Relaxed structures: amorphous Hf50Ti42Zr8 oxide

A learned potential made each cell by melting and quenching, and DFT then relaxed it at 0 K.

A cell of the glass, with its volume free (Hf17O68Ti14Zr3), relaxed in r2SCAN+rVV10:
102
Lattice="10.7255 0 0 0 10.7255 0 0 0 10.7255" pbc="T T T"
O 7.68 5.577 0.165
Ti 0.079 9.815 0.236
O 1.323 8.5 0.509
O 4.917 1.03 0.62
O 3.883 9.008 0.58
Hf 8.016 7.572 0.676
O 2.111 5.885 0.805
O 6.395 3.22 0.917
Ti 9.864 4.194 0.851
O 0.77 3.452 0.979
O 3.189 2.732 1.062
Ti 5.982 4.94 1.12
O 5.859 7.034 1.112
O 0.356 0.682 1.192
O 9.458 8.954 1.302
O 7.601 0.939 1.49
O 9.755 5.85 1.732
Ti 2.496 4.487 1.83
Ti 2.687 8.659 1.911
O 4.335 4.831 2.261
O 8.788 3.516 2.356
O 2.692 10.403 2.436
Hf 3.959 1.309 2.487
Ti 7.284 2.309 2.548
O 7.87 7.427 2.797
O 6.743 5.229 2.939
O 5.973 9.316 2.868
O 5.417 2.577 3.085
O 3.676 7.692 3.052
Hf 0.86 0.493 3.231
Hf 5.738 7.331 3.194
O 1.616 4.695 3.34
O 0.835 8.861 3.343
O 2.261 2.025 3.414
Hf 8.799 5.421 3.395
Hf 9.335 8.721 3.459
O 9.704 10.664 3.504
O 7.383 1.272 4.139
O 10.548 1.981 4.225
Ti 4.963 4.156 4.177
O 4.467 0.515 4.309
O 9.774 6.964 4.398
O 4.862 5.996 4.575
Hf 6.249 10.17 4.589
Hf 1.185 3.332 4.762
O 10.064 4.552 4.792
O 8.149 9.547 4.915
Ti 1.452 8.738 5.104
O 3.49 3.748 5.164
O 5.764 8.154 5.218
Hf 9.06 0.883 5.308
O 6.376 3.783 5.251
O 2.011 6.839 5.3
O 1.339 10.62 5.266
Ti 3.818 7.226 5.446
O 3.269 9.028 5.416
Hf 0.132 6.066 5.933
Hf 3.515 0.39 6.085
O 0.161 8.239 6.293
O 2.013 1.907 6.472
O 1.316 4.47 6.488
O 5.399 10.24 6.55
O 10.135 2.071 6.706
O 7.665 1.542 6.81
O 4.495 1.969 6.883
O 9.726 10.366 6.876
Hf 6.259 2.941 7.028
O 4.315 7.141 7.189
Hf 3.029 3.511 7.29
Ti 5.782 8.586 7.28
O 9.516 6.368 7.406
Hf 0.676 0.581 7.473
O 7.529 8.637 7.532
O 4.87 4.442 7.572
O 2.441 10.218 7.646
O 7.827 4.002 7.95
Hf 9.525 8.498 7.86
Zr 8.962 2.222 8.406
O 2.632 5.068 8.667
O 1.303 7.586 8.677
Ti 4.523 5.822 8.751
O 4.808 9.283 8.883
O 0.319 1.87 9.031
Hf 8.725 5.448 9.102
O 6.032 6.881 9.074
O 10.681 9.769 9.124
O 6.011 2.032 9.192
O 3.152 2.525 9.232
Zr 2.634 9.072 9.326
O 8.424 0.658 9.492
O 8.95 7.521 9.625
Ti 1.591 6.146 9.742
O 3.571 7.132 9.787
O 10.623 5.379 9.883
O 9.067 3.51 10.077
O 2.065 0.036 10.25
Ti 4.732 2.676 10.316
O 4.865 4.643 10.279
Ti 5.216 8.102 10.332
Zr 6.77 0.412 10.498
Hf 1.622 1.919 10.553
O 6.847 9.101 10.68

A cell of the glass, with its volume free (Hf17O66Ti14Zr2), relaxed in r2SCAN+rVV10:
99
Lattice="10.5273 0 0 0 10.5273 0 0 0 10.5273" pbc="T T T"
O 7.927 3.526 0.034
O 3.487 4.854 0.02
Hf 4.701 0.429 0.332
O 4.433 2.463 0.412
Ti 6.818 4.997 0.636
O 0.711 5.158 0.551
O 2.518 7.252 0.589
O 6.293 6.883 0.936
O 1.912 0.595 0.957
Ti 1.828 9.374 1.105
O 6.732 1.005 1.176
Hf 4.37 7.737 1.401
O 5.715 9.295 1.409
Ti 0.277 1.55 1.456
Ti 2.532 5.352 1.457
O 8.36 5.671 1.544
O 10.095 3.146 1.619
O 8.22 8.698 1.612
O 9.206 0.687 1.782
O 5.894 4.242 1.979
O 4.266 0.799 2.281
Hf 10.092 4.994 2.338
O 2.561 3.719 2.41
Hf 4.349 2.791 2.466
O 1.182 6.246 2.631
O 3.841 6.198 2.627
O 3.23 8.981 2.588
Ti 7.802 7.206 2.661
O 0.634 9.204 2.719
Hf 7.51 10.351 2.732
O 1.032 1.504 3.236
O 6.382 6.45 3.515
O 9.458 6.792 3.492
Ti 0.585 7.622 3.697
Ti 6.601 4.651 3.914
O 5.715 3.018 4.019
O 7.609 8.64 3.999
Hf 3.982 10.301 4.032
O 6.014 0.04 4.136
O 0.238 4.21 4.096
O 8.338 4.431 4.191
O 8.754 0.518 4.342
O 3.557 1.936 4.319
Hf 0.262 0.048 4.401
Hf 1.713 2.941 4.71
O 4.718 8.364 4.654
Hf 3.928 6.375 4.833
O 3.155 4.437 4.964
O 1.988 7.1 4.963
O 0.07 8.703 5.217
Ti 6.379 8.894 5.338
O 2.218 10.279 5.251
O 5.584 5.056 5.49
O 0.317 1.595 5.681
Ti 9.719 4.541 5.658
Hf 4.6 3.187 5.801
Hf 8.217 1.286 6.119
O 10.021 6.26 6.334
O 6.256 2.075 6.392
O 0.776 3.951 6.422
O 6.762 7.443 6.404
O 4.495 10.392 6.416
O 2.764 2.181 6.648
O 8.833 3.15 6.588
Hf 1.154 7.654 6.742
O 7.166 10.099 6.669
O 3.964 6.696 6.765
Ti 2.747 0.3 6.989
O 7.621 5.235 7.351
O 9.41 0.778 7.619
Hf 8.573 7.106 7.581
Zr 0.364 2.352 7.725
O 4.579 4.115 7.701
Hf 5.604 6.088 7.729
O 2.476 8.849 7.716
Hf 5.779 0.637 7.785
O 10.044 8.565 7.763
O 1.302 0.518 8.159
O 1.585 6.502 8.462
Ti 7.829 3.823 8.584
O 7.249 1.969 8.701
O 4.077 1.235 8.778
O 9.698 3.77 8.786
O 7.062 7.418 8.864
O 1.652 3.496 8.98
Ti 10.262 10.06 8.959
Hf 3.594 3.309 9.244
O 9.48 6.243 9.177
Ti 0.406 5.189 9.311
O 4.519 7.152 9.291
Ti 2.876 7.765 9.252
O 6.29 4.857 9.395
O 5.951 10.065 9.46
O 8.56 9.992 9.783
O 10.275 1.372 10.051
O 0.745 9.069 10.168
Zr 7.086 8.656 10.385
Hf 8.264 1.499 10.493
O 3.496 9.306 10.486

A cell of the glass, with its volume free (Hf16O66Ti14Zr3), relaxed in r2SCAN+rVV10:
99
Lattice="10.6753 0 0 0 10.6753 0 0 0 10.6753" pbc="T T T"
O 6.21 0.635 0.077
O 9.641 9.201 0.326
O 0.95 0.691 0.447
O 3.676 2.645 0.644
O 6.595 8.309 0.585
O 8.627 4.01 0.78
O 1.583 5.221 0.798
O 3.489 0.098 0.928
O 6.386 2.961 1.098
O 9.102 1.111 1.187
Hf 2.687 7.013 1.231
O 4.149 4.987 1.457
Hf 5.065 1.44 1.589
O 0.362 3.18 1.698
O 7.096 6.193 1.838
O 4.251 8.047 2.19
Ti 6.035 7.723 2.282
Hf 7.321 4.256 2.381
O 1.784 8.452 2.375
Ti 2.391 10.191 2.462
O 1.024 0.514 2.858
O 6.615 0.82 2.873
Hf 10.064 1.665 2.864
Ti 1.041 4.49 2.85
O 2.424 6.008 3.041
O 3.808 1.014 3.162
Ti 4.087 4.713 3.181
O 10.268 5.38 3.302
O 5.542 3.491 3.361
O 6.911 8.733 3.437
O 8.403 2.996 3.553
O 2.59 3.733 3.843
O 4.952 6.239 3.84
O 9.357 0.167 4.135
Ti 7.238 10.5 4.132
O 0.202 3.111 4.2
Zr 3.001 7.579 4.308
O 2.83 9.615 4.283
O 7.445 5.128 4.409
Ti 3.638 0.522 4.884
Hf 9.427 4.535 5.039
O 5.415 10.476 5.006
Hf 6.61 2.992 5.122
O 1.575 1.129 5.218
Ti 1.809 2.843 5.399
O 7.487 1.116 5.484
O 3.818 2.3 5.589
O 1.98 6.61 5.645
Hf 6.014 6.366 5.672
O 4.46 7.824 5.711
Ti 10.278 0.032 5.85
O 5.502 4.44 6.02
O 9.82 6.318 5.968
O 6.955 8.208 6.138
O 8.192 3.426 6.346
O 0.489 4.107 6.344
O 1.015 9.667 6.369
O 9.082 9.661 6.625
Hf 5.335 9.339 6.734
O 3.66 10.621 6.84
O 10.054 1.517 7.047
O 5.972 2.301 7.061
O 7.515 5.914 7.127
Hf 8.676 7.603 7.102
Hf 0.939 5.999 7.196
O 2.09 2.644 7.342
Hf 7.926 1.414 7.463
Hf 4.005 1.982 7.597
O 5.074 6.183 7.621
Ti 1.982 9.881 7.849
O 6.546 10.578 7.79
O 2.594 8.247 7.924
Hf 6.361 4.381 7.981
Ti 0.377 2.951 8.139
O 10.513 7.43 8.133
O 2.5 5.593 8.499
O 10.565 4.658 8.623
Ti 3.871 7.042 8.588
O 5.11 8.693 8.726
O 7.523 2.896 8.841
O 4.506 3.579 8.816
O 2.926 0.737 8.956
O 8.027 8.049 9.047
O 0.45 9.902 9.018
O 8.396 0.414 9.351
Zr 6.713 9.653 9.641
O 10.001 2.393 9.656
O 6.691 5.349 9.716
O 1.687 3.144 9.792
Ti 10.599 8.018 9.915
Hf 3.29 4.43 10.223
Ti 10.074 0.136 10.324
O 3.966 6.514 10.322
O 1.553 7.824 10.471
Ti 2.466 1.385 10.579
Hf 7.852 2.154 10.642
O 9.752 6.372 10.6
Hf 7.737 6.651 10.587
Zr 10.522 4.311 10.667

A cell of the glass, with its volume free (Hf17O68Ti14Zr3), relaxed in r2SCAN+rVV10:
102
Lattice="10.755 0 0 0 10.755 0 0 0 10.755" pbc="T T T"
O 1.645 3.036 0.034
Hf 0.348 10.531 0.03
Hf 3.493 1.96 0.114
O 3.882 4.055 0.643
Hf 5.869 4.69 0.574
O 7.028 0.715 0.743
Hf 8.894 5.665 0.778
Hf 2.879 6.307 1.087
O 1.369 7.498 1.094
Ti 4.844 8.762 1.129
Hf 0.104 2.965 1.261
O 9.954 9.697 1.415
O 4.592 10.501 1.432
O 5.004 6.325 1.602
O 8.874 2.24 1.714
O 0.653 0.973 1.898
O 7.519 4.693 1.878
O 10.452 4.931 1.927
O 3.074 2.035 2.104
Hf 10.629 7.938 2.164
O 5.567 3.354 2.347
O 8.702 7.18 2.264
Ti 6.388 10.736 2.316
O 3.495 7.952 2.516
O 2.405 5.053 2.583
Ti 3.757 3.756 2.716
O 6.044 8.747 2.652
O 8.019 10.208 2.916
O 1.137 9.388 3.037
Hf 9.986 0.115 3.157
Hf 7.546 3.131 3.18
O 0.795 3.048 3.279
Ti 4.899 6.763 3.521
O 6.236 1.17 3.728
Ti 2.115 1.553 3.666
O 0.315 6.883 3.807
Zr 7.826 8.248 3.77
Ti 2.634 9.059 3.934
O 3.106 0.04 4.042
Hf 0.126 4.821 3.978
O 8.971 1.757 4.105
O 4.466 5.076 4.083
O 8.832 4.66 4.185
O 6.621 6.53 4.171
O 9.751 9.037 4.209
O 3.303 2.801 4.409
O 0.492 0.822 4.732
O 4.188 7.873 4.817
O 6.738 3.589 4.961
Ti 7.539 5.322 5.45
O 6.977 9.388 5.366
O 8.513 7.195 5.644
O 1.863 8.62 5.649
Zr 6.353 0.595 5.704
Ti 9.974 1.802 5.677
Hf 4.712 3.768 5.717
Hf 0.007 7.835 5.671
O 0.568 5.8 5.782
O 10.457 3.519 5.851
O 8.23 1.045 6.364
O 4.699 10.267 6.392
O 5.964 5.22 6.57
O 5.114 1.967 6.671
O 3.298 4.476 6.775
Hf 4.077 8.315 6.758
Ti 7.645 8.583 6.953
O 9.446 9.299 7.049
O 2.053 1.219 7.3
O 8.349 5.069 7.27
Hf 10.406 5.052 7.325
O 5.903 7.682 7.387
O 10.278 1.445 7.625
O 10.693 7.058 7.739
Hf 3.812 0.695 7.832
O 3.105 6.905 7.832
Ti 8.927 0.248 8.001
O 7.054 10.102 7.964
Hf 6.696 6.016 8.35
O 3.306 9.418 8.32
O 1.023 4.139 8.386
O 8.136 7.525 8.472
Hf 3.155 4.808 8.679
Zr 1.139 2.165 8.828
O 3.355 2.722 8.948
Ti 9.855 8.138 9.071
O 7.888 1.248 9.182
O 5.045 5.253 9.309
Ti 2.476 7.952 9.274
O 0.915 8.912 9.537
O 9.449 9.944 9.548
O 4.913 0.759 9.628
Ti 6.512 10.654 9.837
O 2.198 6.058 9.954
O 2.148 0.628 10.105
O 10.346 1.552 10.286
O 7.294 5.819 10.295
O 6.655 3.097 10.434
O 9.393 3.885 10.527
Ti 8.246 2.355 10.646
O 9.831 7.21 10.598
O 3.688 8.012 10.634
O 6.199 9.046 10.577

A cell of the glass, with its volume free (Hf17O66Ti14Zr2), relaxed in r2SCAN+rVV10:
99
Lattice="10.4555 0 0 0 10.4555 0 0 0 10.4555" pbc="T T T"
O 9.092 2.501 0.232
Ti 0.719 6.565 0.25
O 0.1 4.908 0.396
O 4.698 2.686 0.535
O 2.594 6.345 0.541
O 8.465 9.482 0.476
Zr 3.462 8.323 0.943
O 6.171 0.06 1.122
Hf 8.067 0.989 1.204
O 2.176 1.281 1.244
Ti 6.07 3.908 1.248
O 9.582 7.149 1.311
Ti 10.169 8.975 1.37
Hf 0.322 2.62 1.467
O 2.218 3.713 1.492
O 10.238 0.349 1.632
O 1.607 8.62 1.652
O 6.424 8.18 2.036
O 7.243 5.305 2.057
O 6.788 2.544 2.224
O 4.793 4.882 2.263
Hf 9.186 5.691 2.549
O 4.067 9.949 2.458
Hf 2.74 5.237 2.642
O 3.81 7.227 2.593
Ti 2.76 0.849 2.822
O 9.077 1.901 2.795
O 1.036 6.335 2.781
O 10.213 4.039 2.911
Hf 5.834 6.521 3.08
Ti 5.901 9.659 3.104
O 7.575 0.059 3.196
O 10.09 8.842 3.349
O 0.961 1.795 3.457
Ti 10.134 0.326 3.714
O 3.783 2.069 3.729
Hf 1.672 7.918 3.923
O 1.786 10.063 3.936
O 8.292 6.661 4.016
Hf 7.455 2.024 4.136
O 1.936 4.097 4.25
O 5.473 8.335 4.353
O 3.122 6.205 4.623
Hf 0.15 3.223 4.836
O 6.053 3.269 4.941
O 8.555 3.888 4.923
O 5.944 0.763 4.998
O 5.762 5.89 5.009
O 9.231 1.468 5.061
Ti 4.515 2.146 5.349
O 0.547 7.167 5.462
Hf 9.005 7.701 5.612
Ti 7.119 4.714 5.741
O 2.696 8.501 5.718
O 10.424 9.926 5.662
Ti 1.836 0.086 5.863
Ti 2.527 4.803 5.86
O 7.866 9.242 5.853
Hf 4.509 7.288 5.994
O 1.025 1.722 6.098
O 3.551 0.739 6.285
O 3.763 3.581 6.253
O 0.845 4.386 6.566
O 7.886 6.272 6.642
Ti 9.703 0.976 6.937
Zr 6.533 10.262 6.876
O 2.907 6.314 7.085
O 4.945 8.929 7.089
O 7.833 1.399 7.21
O 6.908 3.973 7.38
Hf 1.352 7.788 7.391
O 9.768 7.91 7.572
O 1.671 9.846 7.598
O 9.882 2.597 7.845
O 5.301 6.316 7.814
O 5.338 0.848 8.231
Hf 3.621 10.055 8.228
O 9.665 0.01 8.473
Hf 7.182 5.784 8.573
Hf 0.459 4.208 8.701
O 7.212 9.414 8.671
Hf 8.041 2.845 8.767
O 8.981 4.739 8.754
O 1.076 6.226 8.824
O 2.895 8.126 8.955
Ti 9.064 8.872 9.009
O 2.923 4.261 9.141
Hf 3.632 6.178 9.071
O 3.309 1.237 9.423
O 7.834 7.264 9.679
O 1.032 2.667 9.895
O 6.973 1.621 9.954
O 6.657 4.338 9.984
O 0.194 8.398 10.001
Ti 5.23 1.064 10.135
O 4.614 9.599 10.059
Ti 2.832 2.806 10.307
O 5.023 7.095 10.408
Hf 6.496 8.617 10.439

A cell of the glass, with its volume free (Hf16O66Ti14Zr3), relaxed in r2SCAN+rVV10:
99
Lattice="10.5154 0 0 0 10.5154 0 0 0 10.5154" pbc="T T T"
O 1.474 8.542 0.026
O 2.728 6.125 0.143
O 6.571 8.903 0.236
O 3.62 10.055 0.246
O 0.166 5.086 0.443
Hf 3.478 8.004 0.389
Hf 8.511 9.615 0.356
Hf 3.341 2.278 0.579
O 7.471 3.431 0.574
O 10.133 0.252 0.682
O 7.131 6.366 0.706
Hf 9.067 2.126 0.76
O 4.875 3.998 0.779
Hf 1.535 10.266 1.117
O 5.2 1.204 1.222
O 4.794 6.914 1.399
Ti 3.604 5.19 1.623
O 2.423 3.749 1.804
O 7.977 0.698 1.885
O 0.016 2.78 1.895
Ti 6.55 7.776 2.049
O 2.386 1.229 2.183
Hf 6.645 4.572 2.165
O 8.282 8.593 2.164
O 2.77 8.704 2.31
Zr 0.201 4.83 2.38
O 0.361 9.274 2.647
O 8.639 4.789 2.747
O 2.084 6.027 2.814
O 5.555 9.108 2.777
Hf 6.144 1.064 2.915
O 4.598 4.891 3.125
O 6.518 2.962 3.34
Ti 1.239 7.76 3.327
O 6.747 6.427 3.391
Ti 1.362 2.186 3.455
O 10.226 6.673 3.556
Zr 9.108 9.996 3.615
O 9.882 1.352 3.869
O 4.43 0.633 3.961
Hf 3.898 9.167 4.066
O 0.368 3.674 4.251
O 7.254 10.49 4.3
O 2.863 3.076 4.4
O 4.231 7.109 4.389
Ti 3.19 5.117 4.499
Zr 8.533 5.918 4.587
O 1.669 0.903 4.758
O 1.936 8.507 4.778
Ti 9.608 2.609 5.209
O 8.437 3.991 5.309
Ti 5.826 7.044 5.301
O 7.735 7.775 5.309
O 9.873 9.57 5.398
Ti 3.444 1.64 5.497
O 1.749 5.757 5.511
O 5.446 8.971 5.62
O 4.244 4.841 5.834
O 5.349 1.893 5.926
O 6.667 5.49 5.87
O 3.375 10.106 5.986
Hf 6.44 0.165 6.124
O 7.927 1.719 6.09
Hf 6.648 3.443 6.321
Hf 1.263 9.927 6.277
O 9.534 6.199 6.394
O 10.321 2.193 6.813
Ti 0.775 5.948 7.033
O 4.861 7.148 7.006
O 0.41 8.118 7.01
Hf 8.827 8.165 6.986
O 2.608 1.841 7.074
O 7.944 10.013 7.291
Ti 4.2 8.905 7.408
Ti 4.343 5.466 7.635
O 5.182 3.772 7.707
O 5.311 10.312 7.922
O 0.33 0.094 8.004
Hf 8.799 1.284 7.988
O 0.674 4.34 7.989
O 2.692 5.819 8.032
O 2.466 9.01 7.977
O 7.488 2.967 8.17
O 7.477 7.33 8.295
Hf 1.236 2.279 8.487
O 0.567 6.707 8.892
Ti 0.685 8.576 8.877
O 5.481 5.558 9.246
O 4.727 8.226 9.289
O 9.407 8.777 9.27
O 9.866 2.287 9.442
O 4.787 1.946 9.513
Hf 6.009 3.526 9.541
O 2.436 3.543 9.643
Ti 1.422 5.179 9.656
Ti 6.391 7.11 9.665
O 7.677 0.661 9.78
Hf 5.402 0.025 9.986
O 1.875 1.195 10.134
